Relaxed surfaces of Ba2HfO4 (I4/mmm)

Miller indices refer to the conventional cell with roughly a = 4.2 Å, c = 13.6 Å. A slab's termination, or an adsorbate's site, needn't be the most stable one. Unless it was free, the lattice is the bulk crystal's, which may come from another functional.

A (100) slab (8 Ba, 4 Hf and 16 O atoms), relaxed in r2SCAN:
28
Lattice="4.1662 0 0 0 13.4824 0 0 0 22.0493" pbc="T T F"
O 0 0 7.717
Ba 2.083 2.081 7.948
Ba 2.083 11.402 7.948
O 0 6.741 8.033
Hf 2.083 6.741 8.188
O 2.083 4.658 8.283
O 2.083 8.825 8.283
Hf 0 0 9.732
O 0 2.111 9.72
O 0 11.371 9.72
O 2.083 0 9.832
Ba 0 4.751 10.02
Ba 0 8.731 10.02
O 2.083 6.741 10.155
O 0 0 11.894
Ba 2.083 1.99 12.029
Ba 2.083 11.492 12.029
O 0 6.741 12.218
O 2.083 4.63 12.33
Hf 2.083 6.741 12.317
O 2.083 8.853 12.33
O 0 2.083 13.766
O 0 11.399 13.766
Hf 0 0 13.862
O 2.083 0 14.017
Ba 0 4.66 14.102
Ba 0 8.822 14.102
O 2.083 6.741 14.332

A (100) slab with F added as an adsorbate (16 Ba, 1 F, 8 Hf and 32 O atoms, net moment 1 μB), relaxed in r2SCAN with the first 28 atoms held:
57
Lattice="8.3324 0 0 0 13.4824 0 0 0 22.0493" pbc="T T F"
O 0 0 6.467
O 4.166 0 6.467
Ba 2.083 2.081 6.698
Ba 6.249 2.081 6.698
Ba 2.083 11.402 6.698
Ba 6.249 11.402 6.698
O 0 6.741 6.783
O 4.166 6.741 6.783
Hf 2.083 6.741 6.938
Hf 6.249 6.741 6.938
O 2.083 4.658 7.033
O 6.249 4.658 7.033
O 2.083 8.825 7.033
O 6.249 8.825 7.033
Hf 0 0 8.482
Hf 4.166 0 8.482
O 0 2.111 8.47
O 4.166 2.111 8.47
O 0 11.371 8.47
O 4.166 11.371 8.47
O 2.083 0 8.582
O 6.249 0 8.582
Ba 0 4.751 8.77
Ba 4.166 4.751 8.77
Ba 0 8.731 8.77
Ba 4.166 8.731 8.77
O 2.083 6.741 8.905
O 6.249 6.741 8.905
O 0 0 10.631
O 4.166 0 10.633
Ba 2.127 1.948 10.758
Ba 6.205 1.948 10.758
Ba 2.128 11.532 10.758
Ba 6.203 11.532 10.757
O 0 6.744 10.963
O 4.166 6.74 10.967
O 2.09 4.629 11.091
O 6.242 4.628 11.09
Hf 2.085 6.743 11.07
Hf 6.247 6.743 11.069
O 2.093 8.856 11.082
O 6.238 8.855 11.083
O 4.166 2.071 12.476
O 8.331 2.074 12.539
O 0 11.406 12.537
O 4.166 11.412 12.48
Hf -0.001 13.48 12.599
O 2.062 0 12.678
O 6.27 -0.001 12.678
Ba 4.166 4.643 12.859
Ba 0 4.658 12.856
Ba 4.166 8.833 12.865
Ba 8.331 8.822 12.859
Hf 4.166 13.481 12.875
O 2.079 6.75 13.08
O 6.252 6.749 13.08
F 4.167 0.002 14.833

A (100) slab with F added as an adsorbate (16 Ba, 1 F, 8 Hf and 32 O atoms, net moment 1 μB), relaxed in r2SCAN with the first 28 atoms held:
57
Lattice="8.3324 0 0 0 13.4824 0 0 0 22.0493" pbc="T T F"
O 0 0 6.467
O 4.166 0 6.467
Ba 2.083 2.081 6.698
Ba 6.249 2.081 6.698
Ba 2.083 11.402 6.698
Ba 6.249 11.402 6.698
O 0 6.741 6.783
O 4.166 6.741 6.783
Hf 2.083 6.741 6.938
Hf 6.249 6.741 6.938
O 2.083 4.658 7.033
O 6.249 4.658 7.033
O 2.083 8.825 7.033
O 6.249 8.825 7.033
Hf 0 0 8.482
Hf 4.166 0 8.482
O 0 2.111 8.47
O 4.166 2.111 8.47
O 0 11.371 8.47
O 4.166 11.371 8.47
O 2.083 0 8.582
O 6.249 0 8.582
Ba 0 4.751 8.77
Ba 4.166 4.751 8.77
Ba 0 8.731 8.77
Ba 4.166 8.731 8.77
O 2.083 6.741 8.905
O 6.249 6.741 8.905
O 4.169 13.465 10.639
O 8.329 13.466 10.639
Ba 6.249 11.478 10.742
Ba 2.082 2.035 10.771
Ba 6.25 2.024 10.796
Ba 2.084 11.46 10.753
O 6.247 8.898 10.932
O 2.079 4.627 11.002
O 4.168 6.762 10.96
Hf 6.249 6.761 11.047
O 8.331 6.77 10.958
O 2.085 8.858 11.034
O 6.254 4.665 11.134
Hf 2.083 6.685 11.076
O 0.032 2.042 12.488
O 4.134 2.043 12.487
O 0.009 11.404 12.517
O 4.156 11.406 12.518
Hf 4.169 13.473 12.605
Hf 8.33 13.471 12.605
O 2.083 13.459 12.787
O 6.249 13.478 12.762
Ba 0.011 8.776 12.858
Ba 4.153 8.777 12.858
O 6.249 7.029 13.032
Ba 4.281 4.633 13.055
Ba 8.215 4.63 13.059
O 2.084 6.811 13.082
F 6.246 4.181 14.471
